Relaxed surfaces of SnSb4As3 (R3m)

Miller indices refer to the conventional cell with roughly a = 8.1 Å, c = 10.8 Å. A slab's termination, or an adsorbate's site, needn't be the most stable one. Unless it was free, the lattice is the bulk crystal's, which may come from another functional.

A (0001) slab (9 As, 12 Sb and 3 Sn atoms), relaxed in r2SCAN with the first 8 atoms held:
24
Lattice="8.1919 0 0 -4.0959 7.0944 0 0 0 23.7584" pbc="T T F"
Sn 0 4.73 11.032
Sb 2.122 1.225 11.188
Sb 6.07 1.225 11.188
Sb 4.096 4.644 11.188
As 4.096 0.017 12.529
As 2.063 3.539 12.529
As 6.129 3.539 12.529
Sb 0 0 12.726
Sn 0 0 7.311
Sb -1.928 3.616 7.301
Sb 1.928 3.616 7.301
Sb 0 6.956 7.301
As 0 2.417 8.736
Sb 4.096 2.365 8.744
As -2.003 5.886 8.736
As 2.003 5.886 8.736
Sn 4.096 2.365 14.899
Sb 0 2.317 15.081
Sb -2.09 5.936 15.081
Sb 2.09 5.936 15.081
As 2.061 1.19 16.356
As 6.131 1.19 16.356
As 4.096 4.715 16.356
Sb 0 4.73 16.694

A (0001) slab (18 As, 24 Sb and 6 Sn atoms), relaxed in r2SCAN with the first 24 atoms held:
48
Lattice="8.1919 0 0 0 14.1887 0 0 0 25.9561" pbc="T T F"
Sn 0 4.73 11.032
Sn 4.096 11.824 11.032
Sb 2.122 1.225 11.188
Sb 6.07 1.225 11.188
Sb 4.096 4.644 11.188
Sb 1.974 8.319 11.188
Sb 6.218 8.319 11.188
Sb 0 11.738 11.188
As 4.096 0.017 12.529
As 2.063 3.539 12.529
As 6.129 3.539 12.529
As 0 7.112 12.529
As 2.033 10.633 12.529
As 6.159 10.633 12.529
Sb 0 0 12.726
Sb 4.096 7.094 12.726
Sn 4.096 2.365 14.924
Sn 0 9.459 14.924
Sb 0 2.279 15.08
Sb 2.122 5.955 15.08
Sb 6.07 5.955 15.08
Sb 4.096 9.374 15.08
Sb 1.974 13.049 15.08
Sb 6.218 13.049 15.08
Sn 0 0.025 7.283
Sb 4.096 14.064 7.337
Sb 2.191 10.741 7.438
Sb 6.001 10.741 7.438
Sb 1.896 3.629 7.486
Sb 6.296 3.629 7.486
Sb 0 6.829 7.6
As 0 2.288 8.826
Sb 4.096 2.332 8.837
As 2.05 13.055 8.769
As 6.142 13.055 8.769
Sb 0 9.458 8.853
As 4.096 9.84 9.04
As 1.922 5.736 9.07
As 6.27 5.736 9.07
As 4.096 4.714 16.397
As 2.042 8.274 16.402
As 6.15 8.274 16.402
As 1.996 1.15 16.469
As 6.196 1.15 16.469
As 0 11.891 16.472
Sb 0 4.729 16.65
Sb 4.096 11.819 16.654
Sn 0 0.016 18.113

A (10-14) slab (15 As, 20 Sb and 5 Sn atoms), relaxed in r2SCAN with the first 12 atoms held:
40
Lattice="8.1919 0 0 0 10.2286 0 0 0 27.1982" pbc="T T F"
As 2.063 8.977 11.96
As 6.129 8.977 11.96
Sb 1.974 4.046 12.539
Sb 6.218 4.046 12.539
As 0 5.673 13.319
Sb 4.096 5.764 13.496
Sn 4.096 0.746 13.728
Sb 0 0.884 13.84
As 2.033 2.416 14.659
As 6.159 2.416 14.659
Sb 2.122 7.714 15.238
Sb 6.07 7.714 15.238
Sb 1.959 6.82 7.415
Sb 6.233 6.82 7.415
Sb 4.096 8.623 8.037
As 0 8.276 8.461
Sn 4.096 3.553 8.553
Sb 0 3.791 8.571
As 2.075 5.187 9.533
As 6.117 5.187 9.533
Sb 2.138 0.387 9.878
Sb 6.054 0.387 9.878
As 4.096 1.944 10.815
Sb 0 2.056 10.855
Sb 4.096 7.494 11
Sn 0 7.377 11.08
As 4.096 9.318 16.072
Sb 0 9.383 16.283
Sn 0 4.512 16.384
Sb 4.096 4.575 16.498
As 2.078 6.089 17.336
As 6.114 6.089 17.336
Sb 1.987 1.363 17.829
Sb 6.205 1.363 17.829
As 0 2.952 18.629
Sn 4.096 8.35 18.721
Sb 4.096 3.002 18.899
Sb 0 8.37 19.087
As 2.063 9.852 19.838
As 6.129 9.852 19.838

A (20-25) slab (18 As, 24 Sb and 6 Sn atoms), relaxed in r2SCAN with the first 24 atoms held:
48
Lattice="8.1919 0 0 -4.0959 14.1562 0 0 0 26.4247" pbc="T T F"
Sn 4.096 4.073 10.887
Sb 0 4.23 10.97
Sb -2.122 11.201 11.041
Sb 2.122 11.201 11.041
As 2.033 5.891 11.483
As 6.159 5.891 11.483
As 4.096 12.947 11.497
Sb 0 13.07 11.652
Sn 0 8.188 12.838
Sb 4.096 8.345 12.921
Sb 2.122 1.16 12.991
Sb 6.07 1.16 12.991
As 4.096 2.906 13.447
As -2.063 10.006 13.433
As 2.063 10.006 13.433
Sb 0 3.029 13.603
Sn 4.096 12.303 14.788
Sb 1.974 5.275 14.942
Sb 6.218 5.275 14.942
Sb 0 12.46 14.871
As 0 7.022 15.398
As -2.033 14.121 15.384
As 2.033 14.121 15.384
Sb 4.096 7.145 15.553
Sb 2.165 2.982 7.418
Sb 6.027 2.982 7.418
Sb 0 4.758 8.011
As 4.096 4.638 8.132
Sn 4.096 14.12 9.01
Sb 4.096 0.096 9.063
Sb -1.975 7.255 9.215
Sb 1.975 7.255 9.215
Sb 4.096 9.115 9.576
As 2.066 1.681 9.751
As 6.126 1.681 9.751
As 0 8.82 9.983
Sn 4.096 2.356 16.266
Sb 0 2.355 16.582
Sb -2.091 9.572 16.81
Sb 2.091 9.572 16.81
As 2.025 3.964 17.221
As 6.167 3.964 17.221
As 4.096 11.262 17.309
Sb 0 11.418 17.547
Sn 0 6.514 18.2
Sb 4.096 6.616 18.51
As -2.028 8.178 19.061
As 2.028 8.178 19.061
